Relaxed surfaces of Ni7In2N2Ga (Amm2)

Miller indices refer to the conventional cell with roughly a = 3.8 Å, b = 3.8 Å, c = 19.4 Å. A slab's termination, or an adsorbate's site, needn't be the most stable one. Unless it was free, the lattice is the bulk crystal's, which may come from another functional.

A (001) slab (2 Ga, 4 In, 4 N and 14 Ni atoms), relaxed in r2SCAN with the first 9 atoms held:
24
Lattice="3.755 0 0 0 3.8256 0 0 0 31.7017" pbc="T T F"
Ni 0 0 12.928
Ga 1.878 1.913 12.853
In 1.878 0 14.888
Ni 0 1.913 14.86
Ni 0 0 16.814
N 0 1.913 16.813
Ni 1.878 1.913 16.814
In 1.878 0 18.77
Ni 0 1.913 18.758
N 0 0 7.169
Ni 1.878 0 7.263
Ni 0 1.913 7.251
Ni 0 0 9.13
In 1.878 1.913 9.097
N 0 0 11.032
Ni 1.878 0 11.105
Ni 0 1.913 11.146
N 0 1.913 20.676
Ni 1.878 1.913 20.694
Ni 0 0 20.825
Ni 0 1.913 22.537
Ga 1.878 0 22.553
Ni 0 0 24.189
In 1.878 1.913 24.77

A (001) slab (2 Ga, 4 In, 4 N and 14 Ni atoms), relaxed in r2SCAN with the first 10 atoms held:
24
Lattice="3.755 0 0 0 3.8256 0 0 0 31.7242" pbc="T T F"
Ni 0 0 12.955
N 0 1.913 12.954
Ni 1.878 1.913 12.954
In 1.878 0 14.911
Ni 0 1.913 14.898
N 0 1.913 16.813
Ni 0 0 16.937
Ni 1.878 1.913 16.876
Ga 1.878 0 18.637
Ni 0 1.913 18.712
N 0 0 7.203
Ni 1.878 0 7.338
Ni 0 1.913 7.414
Ga 1.878 1.913 8.959
Ni 0 0 9.098
In 1.878 0 11.022
Ni 0 1.913 11.004
Ni 0 0 20.617
In 1.878 1.913 20.677
N 0 0 22.574
Ni 1.878 0 22.569
Ni 0 1.913 22.557
Ni 0 0 24.406
In 1.878 1.913 24.783

A (011) slab (3 Ga, 6 In, 6 N and 21 Ni atoms), relaxed in r2SCAN with the first 14 atoms held:
36
Lattice="3.755 0 0 0 9.8311 0 0 0 25.2033" pbc="T T F"
In 1.878 1.11 10.528
Ni 0 8.954 10.923
Ga 1.878 7.287 11.253
Ni 0 5.318 11.644
N 0 3.402 12.024
Ni 1.878 3.402 12.024
Ni 0 1.495 12.402
N 0 9.448 12.775
Ni 1.878 9.386 12.787
Ni 0 7.585 13.144
In 1.878 5.662 13.526
Ni 0 3.774 13.9
In 1.878 1.855 14.281
Ni 0 9.698 14.675
Ga 1.878 5.899 7.098
Ni 0 7.249 7.48
Ni 0 4.489 7.903
N 0 2.611 8.249
Ni 1.878 2.675 8.295
Ni 0 0.739 8.73
N 0 8.614 8.791
Ni 1.878 8.564 8.92
In 1.878 4.931 9.745
Ni 0 6.872 9.768
Ni 0 3.016 10.135
Ga 1.878 7.989 15.066
Ni 0 6.041 15.434
Ni 1.878 4.13 15.686
N 0 4.098 15.766
Ni 0 2.177 16.237
N 0 0.304 16.555
Ni 1.878 0.364 16.582
Ni 0 8.283 16.65
Ni 0 4.592 17.521
In 1.878 6.478 17.525
In 1.878 2.806 18.149

A (115) slab (5 Ga, 10 In, 10 N and 35 Ni atoms), relaxed in r2SCAN with the first 14 atoms held:
60
Lattice="5.3606 0 0 -1.465 11.7421 0 0 0 25.3452" pbc="T T F"
N 4.195 4.135 11.573
N 0.1 11.179 11.572
Ga 1.515 5.633 12.613
Ni 1.565 1.034 12.681
In 4.245 1.044 12.688
Ni 2.88 3.422 12.709
Ni 0.2 3.473 12.744
Ni 4.195 5.695 12.656
Ni 2.83 8.046 12.658
In 0.15 8.069 12.674
Ni -1.215 10.415 12.672
Ni 1.465 10.415 12.672
N 1.565 2.606 13.774
N 2.83 9.65 13.772
N 1.66 2.611 7.601
In 4.062 4.329 7.965
Ga 1.599 8.611 8.01
In -0.003 11.004 8.059
Ni 2.908 1.579 8.221
Ni 0.122 2.036 8.283
Ni 1.334 4.212 8.26
Ni 4.112 8.709 8.434
Ni 2.701 11.008 8.412
Ni 2.847 6.555 8.487
Ni 0.118 6.656 8.52
N 4.268 0.936 9.278
N 1.466 5.705 9.358
Ga 4.147 7.17 10.426
Ni 0.212 0.208 10.465
Ni 2.874 0.244 10.457
In 1.535 2.573 10.47
Ni 4.19 2.583 10.473
Ni 0.164 4.94 10.532
Ni 0.061 9.588 10.523
In 2.716 9.58 10.503
Ni 2.815 4.945 10.553
Ni 1.496 7.177 10.591
Ni 1.525 4.2 14.769
Ni 0.193 6.459 14.804
In 2.876 6.531 14.829
Ni 0.261 1.847 14.865
Ni 2.935 1.894 14.876
Ga 4.344 4.154 14.866
Ni 1.505 8.881 14.888
Ni 4.195 8.898 14.879
In 0.151 11.217 14.895
Ni 2.837 11.236 14.903
N 0.172 8.021 15.995
N 4.316 1.082 16.068
Ni 4.311 2.786 16.831
Ni 2.9 4.935 16.879
Ni 1.522 7.127 16.887
Ni 4.177 7.191 16.929
Ga 1.763 2.792 16.991
Ni 2.862 0.466 17.053
Ni 0.454 0.651 17.07
Ni 0.166 9.533 17.092
In 2.835 9.366 17.413
In 0.148 5.038 17.559
N 0.107 11.182 17.684
